Relaxed structures from a DFT study of Mo(OH)F4 adsorbed on Mo(110)

They can include metastable forms and reference structures, such as a clean host or a free molecule. Learned potentials proposed many of the starting structures, and made any amorphous part.

A slab (F4HMo65O), relaxed in rev-vdW-DF2 with the first 32 atoms held:
71
Lattice="10.9074 0 0 -3.6358 10.2836 0 0 0 25" pbc="T T F"
Mo 0 0 6
Mo 2.727 0 6
Mo 5.454 0 6
Mo 8.181 0 6
Mo -0.909 2.571 6
Mo 1.818 2.571 6
Mo 4.545 2.571 6
Mo 7.272 2.571 6
Mo -1.818 5.142 6
Mo 0.909 5.142 6
Mo 3.636 5.142 6
Mo 6.363 5.142 6
Mo -2.727 7.713 6
Mo 0 7.713 6
Mo 2.727 7.713 6
Mo 5.454 7.713 6
Mo 0.909 1.285 8.226
Mo 3.636 1.285 8.226
Mo 6.363 1.285 8.226
Mo 9.089 1.285 8.226
Mo 0 3.856 8.226
Mo 2.727 3.856 8.226
Mo 5.454 3.856 8.226
Mo 8.181 3.856 8.226
Mo -0.909 6.427 8.226
Mo 1.818 6.427 8.226
Mo 4.545 6.427 8.226
Mo 7.272 6.427 8.226
Mo -1.818 8.998 8.226
Mo 0.909 8.998 8.226
Mo 3.636 8.998 8.226
Mo 6.363 8.998 8.226
Mo 1.802 2.528 10.421
Mo 5.443 0.004 10.461
Mo 8.171 0.004 10.463
Mo 4.523 2.576 10.488
Mo 7.256 2.586 10.457
Mo 9.982 2.579 10.451
Mo -1.816 5.146 10.454
Mo 0.925 5.128 10.462
Mo 3.643 5.157 10.465
Mo 6.349 5.156 10.476
Mo -2.717 7.712 10.464
Mo 0.027 7.698 10.476
Mo 2.738 7.696 10.479
Mo 5.466 7.73 10.453
Mo -0.895 10.269 10.461
Mo 7.264 10.274 10.473
Mo 0.865 1.255 12.524
Mo 6.359 1.305 12.589
Mo 9.066 1.298 12.602
Mo -0.051 3.844 12.592
Mo 2.633 3.823 12.62
Mo 8.185 3.87 12.596
Mo -0.896 6.428 12.584
Mo 7.309 6.454 12.582
Mo -1.798 8.999 12.604
Mo 0.906 9.04 12.594
Mo 3.643 9.034 12.585
Mo 6.382 9.009 12.589
Mo 3.69 1.293 12.689
Mo 5.537 3.865 12.68
Mo 1.857 6.403 12.742
Mo 4.567 6.515 12.675
O 3.117 2.598 14.38
F 5.224 4.004 14.835
Mo 3.386 4.809 14.758
F 2.012 6.381 14.849
F 4.59 6.426 14.8
H 2.354 2.355 14.948
F 2.101 4.185 16.021

A slab (F4HMo65O), relaxed in rev-vdW-DF2 with the first 32 atoms held:
71
Lattice="10.9074 0 0 -3.6358 10.2836 0 0 0 25" pbc="T T F"
Mo 0 0 6
Mo 2.727 0 6
Mo 5.454 0 6
Mo 8.181 0 6
Mo -0.909 2.571 6
Mo 1.818 2.571 6
Mo 4.545 2.571 6
Mo 7.272 2.571 6
Mo -1.818 5.142 6
Mo 0.909 5.142 6
Mo 3.636 5.142 6
Mo 6.363 5.142 6
Mo -2.727 7.713 6
Mo 0 7.713 6
Mo 2.727 7.713 6
Mo 5.454 7.713 6
Mo 0.909 1.285 8.226
Mo 3.636 1.285 8.226
Mo 6.363 1.285 8.226
Mo 9.089 1.285 8.226
Mo 0 3.856 8.226
Mo 2.727 3.856 8.226
Mo 5.454 3.856 8.226
Mo 8.181 3.856 8.226
Mo -0.909 6.427 8.226
Mo 1.818 6.427 8.226
Mo 4.545 6.427 8.226
Mo 7.272 6.427 8.226
Mo -1.818 8.998 8.226
Mo 0.909 8.998 8.226
Mo 3.636 8.998 8.226
Mo 6.363 8.998 8.226
Mo 5.469 0.043 10.421
Mo -0.9 2.568 10.463
Mo 1.829 2.567 10.462
Mo 4.53 2.586 10.461
Mo 7.279 2.58 10.473
Mo 6.353 5.142 10.464
Mo 9.077 5.124 10.453
Mo 0.898 5.159 10.479
Mo 3.609 5.156 10.476
Mo -2.714 7.699 10.476
Mo -0.007 7.698 10.466
Mo 2.711 7.727 10.461
Mo 5.452 7.708 10.454
Mo -3.62 10.268 10.457
Mo -0.887 10.279 10.488
Mo 4.561 10.276 10.451
Mo 6.406 1.315 12.524
Mo 0.913 1.266 12.589
Mo 9.112 1.273 12.602
Mo -0.007 3.82 12.585
Mo 2.73 3.814 12.594
Mo 8.161 3.845 12.59
Mo 5.433 3.856 12.604
Mo 4.532 6.426 12.584
Mo 7.235 6.401 12.582
Mo 1.002 9.031 12.62
Mo 3.686 9.011 12.592
Mo 6.358 8.985 12.596
Mo 3.581 1.278 12.69
Mo -0.931 6.34 12.674
Mo 1.778 6.451 12.742
Mo -1.902 8.99 12.681
O 0.52 10.257 14.38
F -0.951 6.429 14.799
F 1.627 6.473 14.85
Mo 0.254 8.046 14.758
F -1.585 8.848 14.836
H 4.921 0.214 14.946
F 1.544 8.672 16.016

A slab (F4HMo65O), relaxed in rev-vdW-DF2 with the first 32 atoms held:
71
Lattice="10.9074 0 0 -3.6358 10.2836 0 0 0 25" pbc="T T F"
Mo 0 0 6
Mo 2.727 0 6
Mo 5.454 0 6
Mo 8.181 0 6
Mo -0.909 2.571 6
Mo 1.818 2.571 6
Mo 4.545 2.571 6
Mo 7.272 2.571 6
Mo -1.818 5.142 6
Mo 0.909 5.142 6
Mo 3.636 5.142 6
Mo 6.363 5.142 6
Mo -2.727 7.713 6
Mo 0 7.713 6
Mo 2.727 7.713 6
Mo 5.454 7.713 6
Mo 0.909 1.285 8.226
Mo 3.636 1.285 8.226
Mo 6.363 1.285 8.226
Mo 9.089 1.285 8.226
Mo 0 3.856 8.226
Mo 2.727 3.856 8.226
Mo 5.454 3.856 8.226
Mo 8.181 3.856 8.226
Mo -0.909 6.427 8.226
Mo 1.818 6.427 8.226
Mo 4.545 6.427 8.226
Mo 7.272 6.427 8.226
Mo -1.818 8.998 8.226
Mo 0.909 8.998 8.226
Mo 3.636 8.998 8.226
Mo 6.363 8.998 8.226
Mo 4.567 2.604 10.444
Mo 8.157 7.68 10.443
Mo -0.908 10.282 10.448
Mo 5.432 0.02 10.472
Mo 8.182 0 10.455
Mo -0.883 2.552 10.475
Mo 1.842 2.556 10.476
Mo 7.288 2.565 10.461
Mo -1.807 5.129 10.461
Mo 0.909 5.141 10.455
Mo 6.362 5.142 10.475
Mo 3.624 5.155 10.461
Mo -0.026 7.726 10.473
Mo 2.699 7.732 10.474
Mo 5.437 7.72 10.461
Mo -3.614 10.266 10.476
Mo 6.421 1.299 12.582
Mo 9.099 1.279 12.59
Mo 8.196 3.845 12.6
Mo 0.009 3.851 12.59
Mo 2.715 3.92 12.586
Mo 5.474 3.884 12.566
Mo -0.903 6.368 12.582
Mo 1.81 6.432 12.591
Mo 4.528 6.439 12.601
Mo 7.253 6.399 12.566
Mo 3.628 9.005 12.591
Mo 6.299 8.988 12.585
Mo 0.954 1.254 12.726
Mo 3.699 1.384 12.662
Mo -1.889 8.906 12.664
Mo 0.871 9.025 12.74
Mo -0.907 10.283 14.713
F 3.842 1.676 14.795
F -2.118 8.675 14.795
O 0.717 9.137 14.831
F 1.059 1.177 14.858
H 1.091 8.881 15.694
F -0.843 10.235 16.653

A slab (F4HMo65O), relaxed in rev-vdW-DF2 with the first 32 atoms held:
71
Lattice="10.9074 0 0 -3.6358 10.2836 0 0 0 25" pbc="T T F"
Mo 0 0 6
Mo 2.727 0 6
Mo 5.454 0 6
Mo 8.181 0 6
Mo -0.909 2.571 6
Mo 1.818 2.571 6
Mo 4.545 2.571 6
Mo 7.272 2.571 6
Mo -1.818 5.142 6
Mo 0.909 5.142 6
Mo 3.636 5.142 6
Mo 6.363 5.142 6
Mo -2.727 7.713 6
Mo 0 7.713 6
Mo 2.727 7.713 6
Mo 5.454 7.713 6
Mo 0.909 1.285 8.226
Mo 3.636 1.285 8.226
Mo 6.363 1.285 8.226
Mo 9.089 1.285 8.226
Mo 0 3.856 8.226
Mo 2.727 3.856 8.226
Mo 5.454 3.856 8.226
Mo 8.181 3.856 8.226
Mo -0.909 6.427 8.226
Mo 1.818 6.427 8.226
Mo 4.545 6.427 8.226
Mo 7.272 6.427 8.226
Mo -1.818 8.998 8.226
Mo 0.909 8.998 8.226
Mo 3.636 8.998 8.226
Mo 6.363 8.998 8.226
Mo 4.549 2.582 10.448
Mo -0.927 10.238 10.429
Mo 5.432 0.003 10.483
Mo 8.166 0.016 10.463
Mo 10.89 0.006 10.451
Mo -0.906 2.573 10.452
Mo 1.834 2.554 10.459
Mo 7.263 2.594 10.462
Mo -1.804 5.141 10.463
Mo 0.936 5.126 10.477
Mo 3.653 5.127 10.48
Mo 6.376 5.165 10.46
Mo 0.014 7.699 10.464
Mo 2.715 7.718 10.467
Mo 5.44 7.721 10.463
Mo 8.171 7.705 10.477
Mo -1.857 8.969 12.536
Mo 3.549 1.228 12.603
Mo 0.848 1.276 12.589
Mo 9.108 1.292 12.586
Mo 0.01 3.86 12.587
Mo 8.23 3.88 12.583
Mo -0.89 6.422 12.604
Mo 7.277 6.441 12.583
Mo 1.811 6.452 12.599
Mo 4.534 6.468 12.593
Mo 3.639 9.005 12.591
Mo 6.337 9.006 12.606
Mo 6.394 1.341 12.672
Mo 5.498 3.913 12.682
Mo 0.96 8.99 12.684
Mo 2.764 3.814 12.754
F 3.951 0.081 14.417
Mo 4.502 2.278 14.664
F 6.282 1.268 14.791
O 2.853 3.544 14.828
F 5.457 4.046 14.849
H 3.025 4.295 15.43
F 4.249 1.884 16.525

A slab (F4HMo65O), relaxed in rev-vdW-DF2 with the first 32 atoms held:
71
Lattice="10.9074 0 0 -3.6358 10.2836 0 0 0 25" pbc="T T F"
Mo 0 0 6
Mo 2.727 0 6
Mo 5.454 0 6
Mo 8.181 0 6
Mo -0.909 2.571 6
Mo 1.818 2.571 6
Mo 4.545 2.571 6
Mo 7.272 2.571 6
Mo -1.818 5.142 6
Mo 0.909 5.142 6
Mo 3.636 5.142 6
Mo 6.363 5.142 6
Mo -2.727 7.713 6
Mo 0 7.713 6
Mo 2.727 7.713 6
Mo 5.454 7.713 6
Mo 0.909 1.285 8.226
Mo 3.636 1.285 8.226
Mo 6.363 1.285 8.226
Mo 9.089 1.285 8.226
Mo 0 3.856 8.226
Mo 2.727 3.856 8.226
Mo 5.454 3.856 8.226
Mo 8.181 3.856 8.226
Mo -0.909 6.427 8.226
Mo 1.818 6.427 8.226
Mo 4.545 6.427 8.226
Mo 7.272 6.427 8.226
Mo -1.818 8.998 8.226
Mo 0.909 8.998 8.226
Mo 3.636 8.998 8.226
Mo 6.363 8.998 8.226
Mo -0.035 7.684 10.421
Mo 5.465 0.012 10.466
Mo 8.161 0.005 10.479
Mo -0.903 2.564 10.463
Mo 1.838 2.561 10.457
Mo 4.562 2.563 10.476
Mo 7.284 2.588 10.453
Mo 0.922 5.129 10.451
Mo 3.639 5.145 10.454
Mo 9.083 5.131 10.473
Mo 6.359 5.151 10.464
Mo 2.708 7.723 10.462
Mo 5.431 7.733 10.476
Mo 8.162 7.721 10.461
Mo -3.629 10.274 10.461
Mo -0.897 10.265 10.488
Mo -0.923 6.376 12.524
Mo 0.929 1.288 12.589
Mo 9.121 1.304 12.585
Mo 0.019 3.839 12.602
Mo 2.738 3.865 12.596
Mo 5.466 3.9 12.582
Mo 8.185 3.878 12.589
Mo 1.823 6.375 12.592
Mo 4.542 6.44 12.584
Mo 7.266 6.447 12.604
Mo 0.908 8.899 12.62
Mo 6.403 9.009 12.594
Mo 6.438 1.336 12.674
Mo 3.615 1.367 12.681
Mo 3.6 9.027 12.741
Mo -1.829 9.052 12.69
O -0.409 8.946 14.381
F 3.853 1.115 14.835
F 6.347 1.324 14.799
F 3.527 9.163 14.849
Mo 1.588 9.933 14.758
H -0.384 8.147 14.951
F 1.427 8.509 16.017
